Relaxed point defects in Nb2Mo2O11 (P21212)

Each is one defect in a periodic cell, named by the atoms that it adds and removes. Nearby atoms may have rearranged, and its site needn't be the most stable one. Unless it was free, the lattice is the bulk crystal's, which may come from another functional.

One interstitial Cu atom (CuMo16Nb16O88, net moment 0.9 μB), relaxed in r2SCAN with the lattice free:
121
Lattice="0.0017 0.0002 7.9706 -0.0045 7.7031 -3.9851 -27.6656 0.0133 11.9502" pbc="T T T"
O -1.845 7.518 -2.094
Mo -1.871 3.534 -0.389
Mo -1.861 7.381 -0.382
O -0.002 3.832 -0.172
O -1.854 1.815 -0.138
O -1.844 5.66 -0.138
O -6.06 5.812 -0.052
O -3.687 7.679 -0.061
O -0.008 7.697 -0.07
O -3.687 3.838 -0.006
O -1.752 3.68 1.892
O -5.62 3.895 1.92
O -1.834 7.532 1.891
O -8.183 5.811 2.036
Mo -1.852 3.532 3.6
Mo -1.858 7.386 3.602
Nb -5.582 0.035 3.695
Nb -5.592 3.888 3.692
O -1.851 1.811 3.833
O -1.841 5.665 3.837
O -3.682 3.836 3.855
O -3.686 7.681 3.917
O -0.007 7.699 3.927
O -7.722 0.033 3.993
O -10.1 1.911 4.001
O -6.057 1.961 3.953
O -0.009 3.833 4.015
O -7.725 3.886 4.009
O -10.104 5.773 4.01
O -6.061 5.813 3.952
O -11.95 3.786 4.122
O -13.832 5.774 4.074
O -11.965 7.64 4.127
Nb -8.231 1.958 4.244
Nb -8.233 5.816 4.244
Mo -15.654 6.01 4.342
Mo -11.957 1.68 4.356
Mo -11.96 5.531 4.355
O -5.578 0.035 5.906
O -1.923 3.669 5.872
O -5.533 3.895 5.905
O -22.063 7.656 5.93
O -8.214 1.959 6.021
O -19.422 5.672 6.016
O -8.21 5.825 6.021
O -11.942 1.814 6.065
O -15.748 2.023 6.053
O -11.959 5.667 6.064
O -15.729 5.867 6.052
Nb -5.582 0.038 7.68
Nb -22.125 3.814 7.711
Nb -5.578 3.888 7.681
Nb -22.124 7.672 7.71
O -6.055 1.962 7.918
O -21.593 5.742 7.948
O -23.994 7.694 7.91
O -7.722 0.037 7.979
O -13.836 1.931 7.988
O -10.108 1.918 8.046
O -7.724 3.886 7.963
O -17.582 5.792 8.047
O -13.84 5.773 8.003
O -10.107 5.767 8.035
O -19.924 7.691 8.004
O -15.703 0.053 8.098
O -17.579 1.917 8.066
O -19.901 3.815 8.084
O -11.961 3.789 8.109
O -15.726 3.905 8.094
O -11.962 7.639 8.104
Nb -8.234 1.964 8.231
Nb -8.236 5.81 8.231
Mo -11.98 1.681 8.34
Nb -19.429 1.832 8.255
Mo -15.659 2.159 8.331
Mo -11.979 5.533 8.339
Nb -19.431 5.794 8.254
Mo -15.662 6.014 8.33
O -5.573 0.052 9.891
O -22.176 3.807 9.897
O -25.727 4.006 9.855
O -22.071 7.664 9.916
O -19.501 1.799 10.038
O -12.023 1.822 10.049
O -15.634 2.022 10.041
O -8.173 1.973 10.007
O -12.01 5.674 10.048
O -19.491 5.815 10.037
O -15.656 5.876 10.04
Mo -25.849 0.3 11.57
Mo -25.835 4.151 11.563
Nb -22.136 3.813 11.682
Nb -22.125 7.655 11.696
O -25.813 2.021 11.808
O -19.957 3.815 11.774
O -25.828 5.873 11.801
O -21.623 1.894 11.93
O -17.566 1.936 11.928
O -21.623 5.736 11.925
O -17.565 5.774 11.946
O -23.993 7.706 11.905
O -23.995 3.86 12.003
O -19.92 7.643 11.98
O -15.706 0.057 12.079
Nb -19.4 1.899 12.109
O -13.829 1.93 12.065
O -15.707 3.906 12.08
Nb -19.401 5.729 12.109
Mo -15.654 2.159 12.313
O -25.834 0.159 13.845
O -25.961 4.014 13.842
O -21.926 3.811 13.902
O -19.403 1.95 13.986
Cu -19.1 3.814 14.112
Mo -25.848 0.302 15.556
Mo -25.88 4.15 15.55
O -25.819 2.025 15.792
O -23.988 3.859 15.755
O -25.834 5.87 15.795
O -21.589 1.887 15.914
O -25.844 0.158 17.83
